Relaxed structures: I4/m Ti5Se4(100) on P42/mnm MgSb2O6(101)

3 cells of Ti5Se4(100) on 2 of MgSb2O6(101), with [010] along [010]; the film is strained by −0.9% and −3.7% in the plane and +2.5% along its normal. The learned potential PET-MAD placed the film on the substrate, for up to three pairs of terminations. DFT then relaxed up to 6 Å on each side of the interface, with the rest of the substrate held and the rest of the film rigid, and the same atoms of each slab alone.

The interface (20 Mg, 120 O, 40 Sb, 36 Se and 45 Ti atoms), relaxed in r2SCAN+rVV10:
261
Lattice="9.3006 0 0 0 10.3565 0 0 0 51.2" pbc="T T F"
O 4.095 0.192 6.814
O 8.745 0.192 6.814
O 1.18 3.692 6.987
O 5.83 3.692 6.987
Mg 0.129 2.051 7.232
Mg 4.78 2.051 7.232
O 3.796 7.852 8.187
O 8.446 7.852 8.187
O 3.298 2.669 8.398
O 7.949 2.669 8.398
Sb 2.152 4.391 8.442
Sb 6.802 4.391 8.442
Sb 4.558 9.648 8.39
Sb 9.208 9.648 8.39
O 1.409 6.168 8.465
O 6.059 6.168 8.465
O 1.102 0.926 8.559
O 5.753 0.926 8.559
O 3.735 5.082 9.452
O 8.385 5.082 9.452
Sb 0.005 6.855 9.671
Sb 4.656 6.855 9.671
O 3.324 10.294 9.74
O 7.974 10.294 9.74
Sb 2.369 1.656 9.844
Sb 7.019 1.656 9.844
O 0.951 8.641 9.775
O 5.601 8.641 9.775
O 1.41 3.399 9.956
O 6.06 3.399 9.956
O 3.261 7.42 11.023
O 7.911 7.42 11.023
O 3.73 2.294 11.099
O 8.38 2.294 11.099
Mg 4.631 4.126 11.169
Mg 9.282 4.126 11.169
O 0.916 5.941 11.223
O 5.566 5.941 11.223
Mg 2.32 9.244 11.166
Mg 6.97 9.244 11.166
O 1.411 0.73 11.304
O 6.062 0.73 11.304
O 3.204 4.743 12.44
O 7.854 4.743 12.44
Sb 0 1.343 12.548
Sb 4.65 1.343 12.548
Sb 2.325 6.522 12.548
Sb 6.975 6.522 12.548
O 3.759 9.914 12.459
O 8.409 9.914 12.459
O 0.921 3.089 12.702
O 5.571 3.089 12.702
O 1.404 8.267 12.702
O 6.055 8.267 12.702
O 3.246 2.005 13.787
O 7.896 2.005 13.787
O 3.729 7.184 13.787
O 8.38 7.184 13.787
Sb 2.325 3.751 13.941
Sb 6.975 3.751 13.941
Sb 0 8.929 13.941
Sb 4.65 8.929 13.941
O 0.888 0.357 14.038
O 5.539 0.357 14.038
O 1.437 5.535 14.038
O 6.087 5.535 14.038
O 3.729 4.35 15.211
O 8.38 4.35 15.211
O 3.246 9.528 15.211
O 7.896 9.528 15.211
Mg 2.325 1.002 15.322
Mg 6.975 1.002 15.322
Mg 0 6.18 15.322
Mg 4.65 6.18 15.322
O 1.404 2.832 15.433
O 6.055 2.832 15.433
O 0.921 8.011 15.433
O 5.571 8.011 15.433
O 3.762 1.647 16.606
O 8.412 1.647 16.606
O 3.213 6.825 16.606
O 7.864 6.825 16.606
Sb 0 3.431 16.703
Sb 4.65 3.431 16.703
Sb 2.325 8.61 16.703
Sb 6.975 8.61 16.703
O 1.404 -0.001 16.857
O 6.055 -0.001 16.857
O 0.921 5.177 16.857
O 5.571 5.177 16.857
O 3.246 4.093 17.942
O 7.896 4.093 17.942
O 3.729 9.271 17.942
O 8.38 9.271 17.942
Sb 0 0.661 18.096
Sb 4.65 0.661 18.096
Sb 2.325 5.839 18.096
Sb 6.975 5.839 18.096
O 0.888 2.445 18.193
O 5.539 2.445 18.193
O 1.437 7.623 18.193
O 6.087 7.623 18.193
O 3.246 1.26 19.366
O 7.896 1.26 19.366
O 3.729 6.438 19.366
O 8.38 6.438 19.366
Mg 2.325 3.09 19.477
Mg 6.975 3.09 19.477
Mg 0 8.268 19.477
Mg 4.65 8.268 19.477
O 1.404 4.92 19.588
O 6.055 4.92 19.588
O 0.921 10.098 19.588
O 5.571 10.098 19.588
O 3.762 3.735 20.761
O 8.412 3.735 20.761
O 3.213 8.914 20.761
O 7.864 8.914 20.761
Sb 2.325 0.341 20.859
Sb 6.975 0.341 20.859
Sb 0 5.519 20.859
Sb 4.65 5.519 20.859
O 1.404 2.087 21.012
O 6.055 2.087 21.012
O 0.921 7.265 21.012
O 5.571 7.265 21.012
O 3.706 1.014 22.096
O 8.38 1.004 22.104
O 3.267 6.189 22.138
O 7.907 6.194 22.095
Sb 4.638 2.755 22.244
Sb 6.981 7.927 22.235
Sb 0.016 2.752 22.254
O 0.899 4.543 22.348
O 5.542 4.534 22.322
Sb 2.317 7.929 22.269
O 6.082 9.694 22.33
O 1.442 9.718 22.372
O 7.91 3.344 23.492
O 3.739 8.511 23.549
O 8.342 8.541 23.548
Mg 4.661 0.001 23.599
O 5.595 1.802 23.646
O 3.273 3.382 23.568
Mg 6.991 5.156 23.584
Mg 9.254 0.022 23.662
Mg 2.337 5.216 23.687
O 6.064 6.979 23.727
O 0.942 1.837 23.766
O 1.376 7.055 23.777
O 3.286 0.714 24.933
O 8.334 5.83 24.944
O 7.832 0.636 24.989
Sb 6.94 2.417 24.959
O 5.967 4.163 25.014
Sb 4.766 7.634 25.021
Sb 2.31 2.498 25.066
Sb 9.201 7.616 25.064
O 5.595 9.399 25.139
O 1.305 4.199 25.15
O 3.713 5.893 25.233
O 0.855 9.391 25.246
O 3.33 8.436 26.248
O 8.197 3.076 26.262
Sb 2.312 10.075 26.272
O 5.871 1.637 26.378
O 3.461 3.255 26.422
Sb 9.181 4.755 26.403
O 7.941 8.261 26.405
O 0.907 6.771 26.471
Sb 6.807 10.197 26.515
O 1.467 1.442 26.57
Sb 4.904 4.572 26.6
O 5.483 6.888 26.666
Mg 2.73 6.686 26.806
Mg 6.869 7.423 27.891
O 2.588 9.85 28.223
O 2.993 5.745 28.453
O 6.949 5.929 29.236
Se 9.288 0.627 29.298
Se 0.269 4.033 29.369
Se 0.347 7.526 29.393
O 6.739 8.78 29.411
Ti 2.119 5.726 29.913
Ti 1.984 9.433 29.857
Ti 1.887 2.241 30.103
Ti 8.06 5.728 30.503
Ti 7.948 9.191 30.522
Ti 8.233 2.387 30.793
Se 3.353 7.553 31.308
Se 3.389 0.595 31.388
Se 3.378 4.016 31.361
Ti 0.727 0.679 31.903
Ti 0.761 3.935 31.977
Ti 0.765 7.558 31.991
Se 7.371 0.587 32.421
Se 7.404 4.103 32.465
Se 7.457 7.489 32.469
Ti 2.606 5.776 33.128
Ti 2.613 9.236 33.143
Ti 2.663 2.333 33.213
Ti 8.763 2.322 33.812
Ti 8.813 5.768 33.808
Ti 8.79 9.271 33.787
Se 4.917 2.338 34.286
Se 4.883 5.791 34.256
Se 4.894 9.232 34.267
Se 1.299 0.609 34.524
Se 1.304 4.057 34.559
Se 1.308 7.511 34.55
Ti 6.694 0.597 34.985
Ti 6.686 4.073 34.998
Ti 6.68 7.508 34.99
Ti 3.597 0.609 35.646
Ti 3.597 4.061 35.646
Ti 3.597 7.513 35.646
Se 8.051 2.331 36.325
Se 8.051 5.783 36.325
Se 8.051 9.235 36.325
Ti 5.426 2.332 36.879
Ti 5.426 5.784 36.879
Ti 5.426 9.236 36.879
Se 2.799 2.337 37.432
Se 2.799 5.79 37.432
Se 2.799 9.242 37.432
Ti 7.258 0.609 38.113
Ti 7.258 4.061 38.113
Ti 7.258 7.513 38.113
Ti 4.184 0.609 38.765
Ti 4.184 4.061 38.765
Ti 4.184 7.513 38.765
Se 0.247 0.606 39.182
Se 0.247 4.058 39.182
Se 0.247 7.51 39.182
Se 5.965 2.335 39.492
Se 5.965 5.787 39.492
Se 5.965 9.239 39.492
Ti 2.049 2.332 39.925
Ti 2.049 5.784 39.925
Ti 2.049 9.236 39.925
Ti 8.235 2.331 40.58
Ti 8.235 5.783 40.58
Ti 8.235 9.235 40.58
Se 3.463 0.605 41.265
Se 3.463 4.057 41.265
Se 3.463 7.509 41.265
Ti 0.799 0.604 41.782
Ti 0.799 4.056 41.782
Ti 0.799 7.508 41.782
Se 7.455 0.604 42.385
Se 7.455 4.056 42.385
Se 7.455 7.508 42.385
Ti 2.507 2.331 42.916
Ti 2.507 5.783 42.916
Ti 2.507 9.236 42.916
Ti 8.988 2.332 43.524
Ti 8.988 5.784 43.524
Ti 8.988 9.237 43.524
Se 1.348 0.605 44.449
Se 1.348 4.057 44.449
Se 1.348 7.509 44.449

The strained slab of I4/m Ti5Se4(100) alone (36 Se and 45 Ti atoms), relaxed in r2SCAN+rVV10:
81
Lattice="9.3006 0 0 0 10.3565 0 0 0 28.8" pbc="T T F"
Se 0.14 0.637 6.827
Se 0.141 4.089 6.827
Se 0.14 7.541 6.827
Ti 1.835 2.362 7.685
Ti 1.835 5.816 7.685
Ti 1.834 9.268 7.685
Ti 8.28 2.364 8.364
Ti 8.28 5.814 8.364
Ti 8.28 9.267 8.364
Se 3.345 0.637 8.852
Se 3.344 4.089 8.851
Se 3.345 7.542 8.851
Ti 0.712 0.637 9.457
Ti 0.712 4.089 9.457
Ti 0.712 7.541 9.458
Se 7.345 0.637 10.013
Se 7.345 4.089 10.013
Se 7.345 7.541 10.013
Ti 2.627 2.363 10.667
Ti 2.627 5.815 10.667
Ti 2.627 9.268 10.667
Ti 8.782 2.363 11.328
Ti 8.782 5.815 11.328
Ti 8.782 9.267 11.328
Se 4.88 2.364 11.787
Se 4.88 5.816 11.787
Se 4.88 9.268 11.787
Se 1.296 0.637 12.05
Se 1.296 4.089 12.05
Se 1.296 7.542 12.05
Ti 6.66 0.636 12.516
Ti 6.659 4.088 12.517
Ti 6.66 7.541 12.516
Ti 3.576 0.639 13.168
Ti 3.576 4.091 13.168
Ti 3.576 7.543 13.168
Se 8.03 2.361 13.847
Se 8.03 5.813 13.847
Se 8.03 9.265 13.847
Ti 5.405 2.362 14.401
Ti 5.405 5.814 14.401
Ti 5.405 9.266 14.401
Se 2.778 2.368 14.954
Se 2.778 5.82 14.954
Se 2.778 9.272 14.954
Ti 7.237 0.639 15.634
Ti 7.237 4.091 15.634
Ti 7.237 7.543 15.634
Ti 4.163 0.639 16.287
Ti 4.163 4.091 16.287
Ti 4.163 7.544 16.287
Se 0.227 0.636 16.704
Se 0.227 4.088 16.704
Se 0.227 7.54 16.704
Se 5.944 2.365 17.014
Se 5.944 5.817 17.014
Se 5.944 9.27 17.014
Ti 2.028 2.362 17.447
Ti 2.028 5.814 17.447
Ti 2.028 9.266 17.447
Ti 8.214 2.361 18.102
Ti 8.214 5.813 18.102
Ti 8.214 9.265 18.102
Se 3.442 0.635 18.787
Se 3.442 4.087 18.787
Se 3.442 7.54 18.787
Ti 0.778 0.634 19.304
Ti 0.778 4.086 19.304
Ti 0.778 7.538 19.304
Se 7.434 0.634 19.907
Se 7.434 4.086 19.907
Se 7.434 7.538 19.907
Ti 2.486 2.361 20.438
Ti 2.486 5.813 20.438
Ti 2.486 9.266 20.438
Ti 8.967 2.362 21.045
Ti 8.967 5.814 21.045
Ti 8.967 9.267 21.045
Se 1.327 0.635 21.971
Se 1.327 4.087 21.971
Se 1.327 7.539 21.971
